Relaxed structures from a DFT study of the aqueous cleavage of the Ti-N bond of Ti(OH)3-NHTi(OH)3 (a cluster model of the oxidised surface of a nitride of Ti) by HBr; 3 further explicit waters, its parts already together

They can include metastable forms and fragments. Learned potentials proposed many of the starting structures.

The reactants' complex (1 Br, 14 H, 1 N, 9 O and 2 Ti atoms, singlet), relaxed in B3LYP-D4 in a continuum of water:
27
pbc="F F F"
O -1.684 1.695 -2.831
Ti -0.672 1.013 -1.462
O 0.004 2.128 -0.236
O 0.859 0.61 -2.422
N -0.852 -0.972 -0.854
Ti -0.37 -1.419 1.173
O -1.797 -0.297 1.745
O 0.865 -0.675 2.733
O -0.838 -2.942 1.55
Br 2.479 2.014 1.877
O -2.532 1.135 -0.308
O 2.94 0.038 -0.761
O 1.522 -1.829 0.335
H -2.427 2.3 -2.673
H 0.783 2.067 0.373
H 0.863 0.052 -3.216
H -0.289 -1.573 -1.462
H -2.525 -0.702 2.24
H 1.401 0.132 2.497
H -3.321 0.754 -0.724
H 0.4 -0.453 3.557
H -2.39 0.636 0.555
H 2.108 -1.109 -0.082
H 2.263 0.328 -1.423
H 2.928 0.728 -0.063
H 2.106 -2.395 0.864
H -1.827 -1.265 -0.984

The products' complex (1 Br, 14 H, 1 N, 9 O and 2 Ti atoms, singlet), relaxed in B3LYP-D4 in a continuum of water:
27
pbc="F F F"
O 0.499 0.466 -2.019
Ti -1.053 -0.557 -2.027
O -1.706 -0.87 -3.724
O -0.88 -1.944 -1.11
N -2.453 0.596 -0.94
Ti 0.619 0.215 1.754
O -1.183 0.701 1.618
O 1.082 2.236 1.381
O 1.068 0.078 3.323
Br 2.82 -0.239 0.327
O 2.143 -3.482 1.573
O 0.093 2.953 -0.929
O 0.136 -1.739 1.304
H 1.258 0.211 -1.455
H -2.028 -1.732 -4.03
H 0.845 -2.43 1.429
H -3.373 0.15 -0.875
H -1.724 0.836 2.411
H 2.014 2.503 1.429
H 2.89 -2.912 1.32
H 0.724 2.586 0.501
H 2.322 -3.729 2.494
H -2.597 1.531 -1.336
H 0.609 3.623 -1.402
H 0.227 2.111 -1.431
H -0.26 -1.873 0.388
H -2.091 0.712 0.028

An intermediate (1 Br, 14 H, 1 N, 9 O and 2 Ti atoms, singlet), relaxed in B3LYP-D4 in a continuum of water:
27
pbc="F F F"
O -1.757 1.695 -2.542
Ti -0.785 0.936 -1.194
O -0.068 2.001 0.161
O 0.763 0.5 -1.978
N -1.191 -1.028 -0.707
Ti -0.704 -1.727 1.268
O -1.952 -0.422 1.95
O 2.444 1.665 1.116
O -1.489 -3.167 1.366
Br 0.786 -1.375 3.343
O -2.625 1.197 0.014
O 2.762 -0.475 -0.444
O 1.093 -2.352 0.336
H -1.409 1.724 -3.449
H -0.675 2.513 0.718
H 1.576 0.116 -1.56
H -0.746 -1.652 -1.385
H -1.592 0.213 2.588
H 2.976 2.432 0.853
H -3.452 0.937 -0.421
H 1.526 1.861 0.795
H -2.519 0.597 0.819
H 1.002 -2.965 -0.411
H 3.681 -0.682 -0.674
H 2.78 0.311 0.172
H 1.775 -1.667 0.063
H -2.2 -1.187 -0.797

A reactant or product on its own (1 Br, 3 H, 3 O and 1 Ti atoms, singlet), relaxed in B3LYP-D4 in a continuum of water:
8
pbc="F F F"
O -0.342 0.18 -1.691
Ti 0.208 -0.126 -0.013
O -0.972 -1.129 0.89
O 0.553 1.406 0.85
Br 2.299 -1.385 -0.141
H -1.075 -0.251 -2.162
H -1.286 -0.993 1.8
H 0.614 2.298 0.467
